Relaxed structures from a DFT study of these cases:
- an O vacancy with added S near the interface of amorphous Al2O3 on amorphous InGaZnO4
- an O vacancy near the interface of amorphous Al2O3 on amorphous InGaZnO4

They can include metastable forms and reference structures, such as a clean host or a free molecule. Learned potentials proposed many of the starting structures, and made any amorphous part.

A periodic cell (Al52Ga20In20O157SZn20, charge +2), relaxed in HSE06:
270
Lattice="11 0 0 0 11 0 0 0 25.6374" pbc="T T T"
O 7.575 9.488 0.238
O 0.258 9.924 0.246
Ga 8.309 3.769 0.301
In 2.589 3.983 0.485
O 5.687 7.206 0.641
Zn 6.921 0.257 0.67
Zn 3.531 0.566 0.67
Ga 5.688 5.328 1.078
O 8.976 5.348 1.07
In 10.944 6.155 1.142
In 3.574 7.533 1.084
O 1.39 7.726 1.142
In 9.402 9.095 1.061
O 5.832 3.257 1.178
O 3.837 5.412 1.32
O 3.062 2.238 1.625
O 9.09 2.704 1.618
Zn 10.998 2.918 1.617
O 3.326 9.836 1.596
O 0.394 0.985 1.734
Zn 1.449 9.66 1.835
O 0.903 4.52 2.19
O 5.811 0.309 2.35
O 9.629 7.562 2.544
O 8.775 10.6 2.486
Ga 5.78 2.135 2.561
O 6.376 5.609 2.872
Zn 8.431 5.831 2.906
Ga 10.341 0.333 3.064
O 4.278 7.734 3.094
Ga 2.834 2.054 3.415
Zn 8.809 2.903 3.501
O 0.372 9.759 3.49
In 4.262 9.917 3.464
O 7.124 2.101 3.83
O 1.029 6.762 3.769
O 4.58 2.715 3.872
Zn 4.96 4.721 3.954
Ga 1.337 4.917 3.96
Ga 10.706 8.023 3.978
O 2.91 0.396 4.142
In 7.345 10.935 4.122
O 1.641 3.047 4.34
O 9.266 4.584 4.262
Zn 2.85 7.172 4.273
In 5.997 7.366 4.299
O 10.078 1.483 4.48
O 5.987 9.425 4.463
O 3.19 5.235 4.579
O 7.868 6.97 5.044
Zn 1.587 10.241 4.991
O 2.949 8.889 5.141
Ga 5.705 2.441 5.467
O 6.122 4.257 5.536
O 8.686 10.082 5.52
Zn 0.084 2.968 5.59
O 10.612 8.187 5.787
O 6.577 0.924 5.947
O 0.815 4.901 5.88
In 8.177 5.056 5.923
O 5.078 6.891 6.171
In 2.757 4.034 6.33
In 9.724 0.555 6.455
O 4.128 2.328 6.56
In 8.611 8.27 6.606
Zn 0.251 6.547 6.661
O 0.782 10.776 6.689
In 3.857 8.345 6.916
O 9.705 2.609 7.029
Zn 2.721 0.948 7.067
O 1.464 2.502 7.094
O 9.369 6.341 7.342
Zn 5.578 5.396 7.393
O 4.155 10.452 7.355
O 1.718 7.69 7.568
In 6.318 10.873 7.67
O 7.409 4.456 7.776
Ga 0.768 9.284 7.783
O 7.035 8.896 7.924
O 3.929 4.496 7.995
O 8.387 0.461 8.141
In 8.039 2.584 8.482
Ga 4.377 2.724 8.486
O 6.041 1.884 8.639
O 10.104 9.108 8.602
In 0.182 2.97 8.666
Zn 8.588 5.516 8.949
O 4.164 8.354 9.01
O 3.238 1.248 9.155
Ga 3.814 10.259 9.229
O 5.883 6.043 9.349
O 1.913 9.785 9.256
Zn 2.257 7.653 9.518
O 10.85 1.161 9.631
O 9.439 3.809 9.618
In 6.209 8.069 9.635
O 1.613 3.737 9.927
O 5.52 10.491 10.02
In 9.258 10.954 9.963
Zn 1.526 0.468 10.089
Ga 10.026 7.976 10.082
O 8.41 7.063 10.166
O 4.527 3.37 10.354
Ga 4.677 5.23 10.44
O 0.501 6.981 10.375
Zn 6.047 1.442 10.597
O 8.031 1.568 10.611
O 3.109 6.367 10.714
Ga 2.854 2.818 11.026
In 1.274 5.266 11.332
O 9.732 9.423 11.294
In 9.237 2.924 11.648
O 2.154 1.26 11.714
O 3.296 9.293 11.699
O 5.799 8.263 11.766
Zn 8.047 6.282 11.886
Ga 4.074 7.411 12.017
Zn 5.022 10.304 12.061
O 5.114 5.805 12.184
O 5.241 1.29 12.347
O 10.764 4.188 12.281
O 2.675 4.036 12.387
O 8.026 4.524 12.382
O 10.215 1.253 12.775
Ga 1.035 1.218 13.142
Ga 9.718 8.982 13.09
Ga 2.122 9.119 13.095
O 8.294 7.761 13.162
Zn 4.103 4.643 13.412
O 0.438 8.198 13.362
Ga 6.546 8.169 13.538
O 3.065 7.566 13.585
O 7.855 2.301 13.727
Ga 6.025 2.089 13.755
O 6.016 9.897 13.833
Al 0.068 4.017 13.99
O 1.618 10.65 13.993
Al 7.846 4.134 14.09
O 5.882 3.947 14.193
O 1.1 5.396 14.242
O 0.974 2.556 14.37
O 9.545 10.041 14.585
In 9.322 1.171 14.734
Al 0.688 7.021 14.71
O 9.515 3.898 14.857
O 5.6 7.378 14.947
O 7.518 5.589 15.129
O 3.911 5.632 15.175
O 3.529 9.424 15.269
Al 5.161 10.082 15.316
Al 5.713 5.488 15.381
Al 3.667 7.47 15.366
O 10.168 7.239 15.55
S 5.886 1.184 15.844
Al 2.167 5.117 15.819
Al 2.076 10.391 15.771
O 2.94 3.457 15.864
O 1.953 6.993 15.928
Al 9.937 8.995 15.992
O 7.454 0.642 16.113
Al 1.362 2.501 16.155
Al 8.592 6.568 16.219
O 2.282 0.999 16.338
O 10.435 1.874 16.408
O 8.302 8.426 16.379
O 0.57 9.6 16.384
O 0.617 4.229 16.514
Al 9.796 3.605 16.732
O 5.588 4.51 16.94
O 5.605 9.509 16.907
Al 4.003 3.75 17.227
O 7.948 2.953 17.262
O 9.008 5.18 17.263
O 3.988 7.559 17.309
Al 6.841 8.344 17.274
O 7.009 6.581 17.489
Al 7.25 4.563 17.636
O 2.782 10.13 17.703
Al 7.775 1.299 17.842
O 2.731 5.062 17.777
Al 4.19 9.168 17.948
O 1.481 2.494 18.102
Al 1.007 9.54 18.148
Al 2.624 1.053 18.208
O 4.171 2.308 18.177
Al 2.757 6.78 18.319
Al 1.102 4.257 18.491
O 10.245 3.443 18.576
O 1.445 7.912 18.607
O 10.244 9.074 18.628
O 6.4 0.586 18.694
O 9.261 0.762 18.669
O 0.875 0.18 18.847
Al 10.845 1.754 18.751
O 0.193 5.728 18.861
O 6.999 8.611 18.975
Al 9.507 5.028 19.261
Al 7.345 6.817 19.336
Al 10.777 7.413 19.33
O 7.484 4.806 19.386
O 9.065 6.815 19.459
Al 5.08 1.576 19.562
O 4.608 9.296 19.682
Al 9.44 10.281 19.682
O 3.369 0.798 19.874
O 3.511 6.691 19.931
Al 6.387 10.051 19.943
O 1.895 4.218 20.269
O 6.006 6.432 20.431
O 0.439 1.875 20.493
O 6.031 2.824 20.503
O 7.994 10.368 20.638
Al 0.968 0.156 20.753
Al 6.18 4.64 20.839
Al 4.881 7.759 20.817
O 2.065 9.726 20.849
O 5.544 0.394 20.957
O 9.821 4.688 20.983
Al 2.957 5.441 21.035
O 0.16 7.446 21.046
Al 3.753 10.416 21.003
O 10.441 10.341 21.093
Al 1.314 3.016 21.448
O 6.222 8.847 21.534
O 4.392 4.564 21.63
Al 1.683 8.152 21.809
Al 6.623 1.682 21.865
Al 0.1 5.765 21.863
O 3.629 8.279 22.021
O 1.882 6.259 22.162
Al 7.612 9.677 22.224
O 8.279 2.36 22.273
O 7.215 4.874 22.334
Al 8.887 4.201 22.419
O 1.007 0.432 22.547
O 2.705 2.442 22.468
O 0.505 3.992 22.647
O 3.853 10.926 22.791
Al 4.143 3.369 22.917
Al 10.614 10.231 22.893
O 9.077 9.085 23.024
O 7.001 0.149 23.087
O 9.815 5.941 23.118
O 5.612 2.413 23.151
Al 2.461 0.863 23.316
O 0.772 8.842 23.293
O 5.056 6.487 23.562
Al 6.592 5.784 23.729
Al 4.158 7.94 23.659
Al 9.296 7.463 23.784
Al 5.343 10.864 23.764
Al 8.702 1.729 23.889
O 9.998 0.54 24.19
O 9.333 3.553 24.206
O 7.596 7.183 24.211
Al 0.118 3.94 24.331
O 5.364 9.157 24.275
O 4.053 3.502 24.677
O 2.835 8.056 24.78
O 2.131 0.545 24.97
Al 5.713 2.678 25.031
Al 1.048 8.407 25.031
O 6.69 4.634 25.112
O 5.192 0.844 25.248
O 7.508 1.991 25.198
O 1.007 5.148 25.224
O 10.273 7.675 25.25
Al 6.562 8.239 25.206
O 0.581 2.584 25.341
Al 0.429 0.758 25.501

A periodic cell (Al52Ga20In20O157SZn20, charge +2), relaxed in HSE06:
270
Lattice="11 0 0 0 11 0 0 0 25.6374" pbc="T T T"
O 7.566 9.464 0.226
O 0.261 9.898 0.216
Ga 8.309 3.752 0.305
In 2.59 3.964 0.495
O 5.685 7.189 0.635
Zn 6.933 0.238 0.679
Zn 3.545 0.563 0.692
In 9.4 9.079 1.041
Ga 5.686 5.309 1.064
O 8.976 5.327 1.078
In 10.948 6.132 1.149
In 3.576 7.523 1.069
O 1.395 7.71 1.123
O 5.826 3.234 1.168
O 3.837 5.4 1.312
O 9.099 2.683 1.61
Zn 0.01 2.894 1.617
O 3.327 9.838 1.616
O 0.395 0.956 1.72
O 3.069 2.225 1.657
Zn 1.448 9.654 1.813
O 0.919 4.495 2.188
O 5.819 0.313 2.355
O 9.652 7.547 2.518
O 8.778 10.593 2.456
Ga 5.786 2.139 2.569
O 6.379 5.59 2.85
Zn 8.435 5.824 2.919
Ga 10.344 0.312 3.06
O 4.279 7.728 3.078
Ga 2.847 2.051 3.452
Zn 8.847 2.898 3.5
O 0.391 9.749 3.48
In 4.24 9.909 3.495
O 1.057 6.738 3.74
O 7.144 2.122 3.822
O 4.598 2.714 3.896
Zn 4.978 4.72 3.949
Ga 10.738 8.001 3.942
Ga 1.353 4.901 3.972
In 7.343 10.946 4.095
O 2.918 0.409 4.222
O 1.633 3.046 4.348
O 9.322 4.578 4.261
Zn 2.874 7.15 4.276
In 6.002 7.366 4.262
O 5.995 9.425 4.448
O 10.103 1.482 4.465
O 3.211 5.216 4.592
O 7.882 6.936 4.973
Zn 1.568 10.218 5.026
O 2.94 8.874 5.129
Ga 5.752 2.481 5.481
O 6.171 4.297 5.526
O 8.706 10.104 5.463
Zn 0.147 2.972 5.63
O 10.61 8.167 5.739
O 6.613 0.953 5.939
O 0.87 4.939 5.93
In 8.253 5.057 5.931
O 5.044 6.906 6.116
In 9.738 0.565 6.429
In 2.812 4.114 6.408
In 8.616 8.266 6.502
O 4.207 2.435 6.619
Zn 0.275 6.595 6.698
O 0.761 10.784 6.71
In 3.863 8.366 6.916
Zn 2.832 1.004 7.02
O 9.786 2.623 7.039
O 1.559 2.532 7.133
Zn 5.65 5.446 7.318
O 4.165 10.479 7.273
O 9.374 6.381 7.35
O 1.715 7.773 7.61
In 6.408 10.873 7.638
O 7.455 4.468 7.772
O 7.072 8.876 7.782
Ga 0.798 9.378 7.902
O 8.467 0.482 8.142
O 4.014 4.584 8.077
In 8.12 2.611 8.488
Ga 4.463 2.769 8.568
O 6.124 1.936 8.665
In 0.26 3.005 8.698
O 10.144 9.169 8.727
Zn 8.545 5.598 8.974
O 4.194 8.419 9.022
O 3.363 1.243 9.167
O 5.944 6.2 9.217
Ga 3.91 10.328 9.153
O 1.989 9.858 9.324
O 9.499 3.881 9.595
Zn 2.257 7.764 9.565
In 6.294 8.218 9.604
O 10.976 1.213 9.706
O 5.735 10.42 9.766
O 1.656 3.853 9.957
In 9.4 10.964 9.966
Zn 1.68 0.55 10.183
Ga 4.657 5.369 10.204
O 8.322 7.115 10.239
Ga 9.967 7.985 10.178
O 4.525 3.509 10.385
O 0.502 7.056 10.405
Zn 6.244 1.256 10.527
O 8.178 1.582 10.6
O 3.178 6.49 10.712
Ga 2.883 3 11.125
In 1.288 5.398 11.367
O 9.74 9.428 11.385
In 9.312 3.038 11.598
O 2.175 1.446 11.794
O 5.383 6.007 11.928
Zn 7.471 6.295 11.925
O 3.304 9.385 11.927
Ga 4.181 7.592 11.971
O 5.823 8.573 12.005
O 5.335 1.292 12.173
O 10.857 4.224 12.307
O 2.719 4.26 12.444
O 8.074 4.541 12.392
Zn 4.938 10.421 12.423
O 10.162 1.442 12.884
Ga 9.712 8.874 13.146
Ga 0.997 1.297 13.184
O 8.194 7.751 13.239
Zn 4.184 5.057 13.255
Ga 2.205 9.068 13.383
O 3.228 7.299 13.535
O 0.464 8.151 13.53
Ga 5.823 2.281 13.627
Ga 6.58 8.431 13.806
O 7.63 2.327 13.948
Al 0.075 4.036 14.019
O 5.814 4.132 14.05
O 1.417 10.708 13.986
Al 7.858 4.141 14.085
O 6.085 10.179 14.169
O 1.101 2.649 14.435
O 1.026 5.457 14.378
O 9.438 9.974 14.583
In 9.116 1.067 14.718
O 9.521 3.905 14.874
Al 0.6 7.062 14.929
S 4.31 1.474 15.091
O 3.04 9.176 15.13
O 7.492 5.533 15.166
O 5.616 7.402 15.171
O 3.861 5.524 15.275
Al 5.696 5.404 15.426
Al 3.66 7.471 15.367
O 3.727 2.857 15.712
Al 1.888 10.373 15.729
Al 2.118 5.164 15.838
O 10.085 7.26 15.752
Al 6.061 10.887 15.776
O 1.94 6.934 16.115
Al 9.714 9.02 16.082
O 7.657 0.422 16.226
Al 1.034 2.325 16.214
O 10.303 1.842 16.346
Al 8.498 6.54 16.276
O 8.042 8.368 16.301
O 2.062 0.955 16.407
O 0.391 9.616 16.415
O 0.777 4.109 16.523
Al 9.635 3.512 16.733
O 5.452 9.66 16.839
O 5.63 4.401 16.959
Al 6.433 8.139 17.03
O 7.915 2.887 17.256
Al 4.116 3.619 17.273
O 8.993 5.122 17.275
O 4.061 7.586 17.306
O 6.954 6.444 17.475
Al 7.252 4.504 17.67
O 2.811 4.903 17.655
O 2.676 10.116 17.691
Al 7.779 1.214 17.817
Al 4.123 9.239 17.912
Al 0.924 9.517 18.136
O 4.126 2.193 18.225
O 1.405 2.415 18.163
Al 2.717 6.758 18.188
Al 2.53 0.977 18.263
Al 1.091 4.184 18.49
O 6.347 0.548 18.636
O 10.219 3.404 18.555
O 1.409 7.894 18.587
O 10.171 9.034 18.617
O 9.239 0.778 18.759
O 0.199 5.681 18.818
O 6.745 8.507 18.782
O 0.798 0.128 18.924
Al 10.793 1.737 18.904
Al 9.475 4.994 19.246
Al 7.285 6.827 19.264
Al 10.747 7.368 19.297
O 7.497 4.723 19.407
O 9.02 6.786 19.395
Al 5.051 1.497 19.592
O 4.512 9.284 19.658
Al 9.442 10.255 19.689
O 3.468 6.617 19.818
Al 6.332 9.959 19.845
O 3.292 0.744 19.931
O 1.895 4.16 20.235
O 5.967 6.361 20.369
O 5.998 2.769 20.505
O 7.95 10.194 20.535
O 0.413 1.845 20.588
Al 4.838 7.702 20.719
Al 0.951 0.108 20.811
Al 6.176 4.593 20.821
O 5.539 0.321 20.925
O 2.018 9.664 20.877
O 9.817 4.658 20.965
Al 2.946 5.408 20.979
O 0.113 7.403 21.017
Al 3.713 10.34 21.018
O 10.391 10.34 21.131
Al 1.334 3 21.47
O 6.185 8.756 21.453
O 4.367 4.531 21.611
Al 0.077 5.735 21.848
Al 1.642 8.099 21.792
Al 6.605 1.631 21.863
O 3.617 8.2 21.973
O 1.862 6.223 22.105
Al 7.564 9.599 22.161
O 8.265 2.324 22.267
O 7.199 4.841 22.322
Al 8.872 4.177 22.406
O 2.703 2.406 22.484
O 1.007 0.358 22.598
O 0.514 3.987 22.644
O 3.846 10.873 22.791
Al 4.138 3.35 22.919
Al 10.576 10.185 22.921
O 6.974 0.086 23.026
O 9.03 9.045 23.009
O 5.6 2.378 23.146
O 9.795 5.908 23.103
Al 2.467 0.824 23.333
O 0.725 8.767 23.28
O 5.03 6.419 23.579
Al 4.154 7.887 23.62
Al 6.58 5.747 23.722
Al 9.283 7.432 23.776
Al 5.34 10.817 23.759
Al 8.713 1.721 23.888
O 9.982 0.511 24.197
O 9.333 3.53 24.192
O 7.583 7.144 24.201
O 5.369 9.103 24.23
Al 0.118 3.925 24.328
O 4.051 3.47 24.681
O 2.835 8.04 24.752
O 2.148 0.536 24.992
Al 5.712 2.641 25.027
Al 1.043 8.367 25.018
O 6.697 4.604 25.107
O 5.198 0.802 25.24
O 7.506 1.962 25.187
O 1.006 5.131 25.222
O 10.259 7.644 25.244
Al 6.561 8.21 25.193
O 0.578 2.562 25.33
Al 0.433 0.736 25.494

A periodic cell (Al52Ga20In20O157SZn20, charge +1, net moment 1 μB), relaxed in HSE06:
270
Lattice="11 0 0 0 11 0 0 0 25.6374" pbc="T T T"
O 7.558 9.467 0.224
O 0.253 9.906 0.222
Ga 8.297 3.749 0.293
In 2.58 3.963 0.48
Zn 6.902 0.235 0.648
Zn 3.527 0.559 0.668
O 5.689 7.2 0.652
In 9.391 9.079 1.04
Ga 5.679 5.315 1.06
O 8.973 5.322 1.072
In 10.94 6.135 1.137
In 3.571 7.524 1.058
O 1.384 7.71 1.118
O 5.813 3.227 1.161
O 3.828 5.402 1.294
O 3.055 2.222 1.639
O 9.077 2.68 1.606
Zn 10.99 2.896 1.604
O 3.326 9.831 1.596
O 0.385 0.962 1.716
Zn 1.447 9.65 1.809
O 0.905 4.492 2.185
O 5.817 0.299 2.34
O 9.648 7.54 2.518
O 8.791 10.574 2.477
Ga 5.792 2.124 2.559
O 6.376 5.579 2.85
Zn 8.436 5.81 2.914
Ga 10.356 0.304 3.066
O 4.279 7.721 3.072
Ga 2.846 2.038 3.433
Zn 8.842 2.879 3.501
O 0.401 9.74 3.483
In 4.253 9.9 3.471
O 1.061 6.734 3.736
O 7.143 2.093 3.82
O 4.599 2.692 3.884
Ga 10.738 7.993 3.941
Zn 4.987 4.697 3.956
Ga 1.353 4.893 3.963
In 7.357 10.926 4.106
O 2.912 0.384 4.176
O 1.644 3.034 4.347
O 9.308 4.562 4.257
Zn 2.877 7.142 4.273
In 6.003 7.351 4.263
O 6.003 9.41 4.432
O 10.106 1.468 4.473
O 3.214 5.205 4.574
O 7.88 6.926 4.987
Zn 1.587 10.202 5.026
O 2.96 8.861 5.131
Ga 5.744 2.444 5.479
O 6.17 4.259 5.526
O 8.714 10.086 5.486
Zn 0.141 2.96 5.628
O 10.613 8.15 5.738
O 6.613 0.921 5.945
O 0.866 4.922 5.908
In 8.241 5.04 5.931
O 5.059 6.883 6.121
In 2.809 4.074 6.375
In 9.753 0.544 6.453
In 8.626 8.247 6.529
O 4.191 2.381 6.596
Zn 0.286 6.578 6.691
O 0.788 10.761 6.718
In 3.881 8.349 6.92
O 9.777 2.605 7.039
Zn 2.808 0.973 7.058
O 1.543 2.519 7.131
Zn 5.643 5.428 7.349
O 9.388 6.351 7.343
O 4.174 10.454 7.291
O 1.73 7.749 7.604
In 6.409 10.853 7.66
O 7.455 4.452 7.776
O 7.075 8.851 7.814
Ga 0.812 9.352 7.913
O 4.003 4.542 8.03
O 8.469 0.453 8.156
In 8.117 2.586 8.495
Ga 4.455 2.751 8.544
O 6.117 1.918 8.658
In 0.261 2.992 8.71
O 10.15 9.134 8.713
Zn 8.573 5.563 8.973
O 4.211 8.391 9.022
O 3.355 1.225 9.152
Ga 3.916 10.298 9.176
O 5.943 6.159 9.254
O 2.001 9.825 9.336
O 9.499 3.846 9.601
Zn 2.289 7.717 9.558
In 6.302 8.185 9.642
O 10.98 1.163 9.652
O 5.727 10.421 9.795
O 1.656 3.841 9.968
In 9.393 10.948 9.997
Zn 1.678 0.524 10.179
O 8.355 7.072 10.231
Ga 9.992 7.959 10.177
Ga 4.702 5.329 10.298
O 4.535 3.471 10.368
O 0.531 7.031 10.394
Zn 6.214 1.277 10.545
O 8.159 1.568 10.591
O 3.211 6.466 10.726
Ga 2.889 2.98 11.119
In 1.31 5.389 11.4
O 9.767 9.401 11.378
In 9.304 2.999 11.623
O 2.176 1.428 11.773
Zn 7.533 6.239 11.917
O 5.894 8.485 11.94
O 3.385 9.381 11.926
O 5.4 5.947 11.996
Ga 4.214 7.559 11.987
O 5.345 1.274 12.221
O 10.824 4.251 12.289
O 2.758 4.244 12.429
O 8.031 4.469 12.394
Zn 5.046 10.366 12.42
O 10.151 1.356 12.813
Ga 0.985 1.274 13.156
O 8.292 7.672 13.206
Ga 9.775 8.854 13.155
Zn 4.191 4.996 13.34
Ga 2.254 9.062 13.378
O 3.236 7.321 13.526
O 0.512 8.126 13.527
Ga 5.88 2.219 13.695
Ga 6.676 8.319 13.773
O 7.691 2.275 13.972
Al 0.059 4.062 14.005
O 1.45 10.698 13.957
O 5.822 4.051 14.116
Al 7.855 4.098 14.108
O 6.296 10.079 14.074
O 0.983 2.623 14.372
O 1.075 5.432 14.351
O 9.48 9.954 14.58
In 9.258 1.094 14.78
O 9.517 3.914 14.859
Al 0.644 7.023 14.937
O 7.499 5.526 15.146
O 3.071 9.189 15.13
S 4.552 1.157 15.152
O 5.682 7.434 15.167
O 3.953 5.63 15.268
Al 3.674 7.476 15.371
Al 5.724 5.407 15.474
O 10.111 7.24 15.739
Al 1.9 10.384 15.716
Al 6.265 10.748 15.694
Al 2.174 5.066 15.847
O 2.895 3.408 15.902
O 1.981 6.903 16.101
Al 9.737 9.002 16.089
O 7.8 0.35 16.239
Al 1.267 2.492 16.173
Al 8.518 6.519 16.265
O 8.065 8.332 16.31
O 2.068 0.957 16.387
O 10.423 1.885 16.399
O 0.416 9.605 16.398
O 0.597 4.226 16.575
Al 9.764 3.573 16.738
O 5.519 9.646 16.801
O 5.571 4.33 16.948
Al 6.424 8.097 16.999
O 7.939 2.876 17.224
Al 3.955 3.685 17.256
O 8.964 5.124 17.291
O 4.086 7.616 17.308
O 6.897 6.401 17.444
Al 7.224 4.449 17.655
O 2.7 10.121 17.678
Al 7.819 1.215 17.793
O 2.745 5.029 17.807
Al 4.17 9.278 17.873
O 4.153 2.173 18.084
Al 0.941 9.535 18.116
Al 2.542 1.009 18.203
O 1.452 2.486 18.16
Al 2.719 6.813 18.196
Al 1.064 4.255 18.496
O 6.379 0.553 18.613
O 10.211 3.43 18.6
O 1.389 7.914 18.592
O 10.162 9.057 18.584
O 9.259 0.797 18.757
Al 10.824 1.762 18.81
O 6.718 8.486 18.762
O 0.819 0.149 18.89
O 0.14 5.718 18.877
Al 9.446 5.013 19.247
Al 7.246 6.807 19.239
Al 10.711 7.4 19.301
O 7.457 4.732 19.394
O 8.975 6.813 19.398
Al 5.065 1.52 19.51
O 4.519 9.327 19.639
Al 9.444 10.278 19.663
Al 6.338 9.966 19.811
O 3.324 0.803 19.873
O 3.454 6.696 19.853
O 1.864 4.208 20.264
O 5.945 6.38 20.38
O 0.418 1.859 20.543
O 5.964 2.793 20.476
O 7.952 10.186 20.51
Al 4.817 7.736 20.708
Al 0.936 0.138 20.78
Al 6.148 4.614 20.81
O 5.544 0.349 20.89
O 2.037 9.716 20.872
O 9.773 4.693 20.974
Al 2.926 5.451 20.98
O 0.092 7.449 21.023
Al 3.728 10.414 20.969
O 10.392 10.342 21.108
Al 1.308 3.016 21.45
O 6.166 8.782 21.453
O 4.348 4.561 21.614
Al 6.579 1.652 21.827
Al 0.057 5.759 21.83
Al 1.644 8.131 21.778
O 3.602 8.21 21.984
O 1.835 6.252 22.113
Al 7.559 9.611 22.137
O 8.241 2.335 22.252
O 7.173 4.847 22.322
Al 8.849 4.183 22.4
O 2.681 2.421 22.473
O 0.98 0.389 22.58
O 0.481 3.988 22.634
O 3.842 10.905 22.763
Al 4.119 3.36 22.9
Al 10.569 10.199 22.897
O 6.97 0.1 23.01
O 9.021 9.058 22.997
O 5.585 2.389 23.128
O 9.793 5.92 23.115
Al 2.449 0.835 23.308
O 0.724 8.8 23.278
O 5.019 6.436 23.625
Al 4.139 7.902 23.619
Al 6.568 5.755 23.721
Al 5.331 10.827 23.731
Al 9.273 7.447 23.766
Al 8.683 1.714 23.866
O 9.962 0.515 24.189
O 9.309 3.53 24.188
O 7.574 7.153 24.197
O 5.354 9.12 24.233
Al 0.095 3.932 24.314
O 4.039 3.474 24.668
O 2.824 8.055 24.756
O 2.13 0.54 24.971
Al 5.694 2.645 25.012
Al 1.032 8.383 25.01
O 6.687 4.612 25.109
O 5.18 0.806 25.22
O 7.486 1.962 25.175
O 0.994 5.127 25.218
O 10.249 7.658 25.239
Al 6.546 8.216 25.185
O 0.556 2.567 25.322
Al 0.417 0.741 25.482
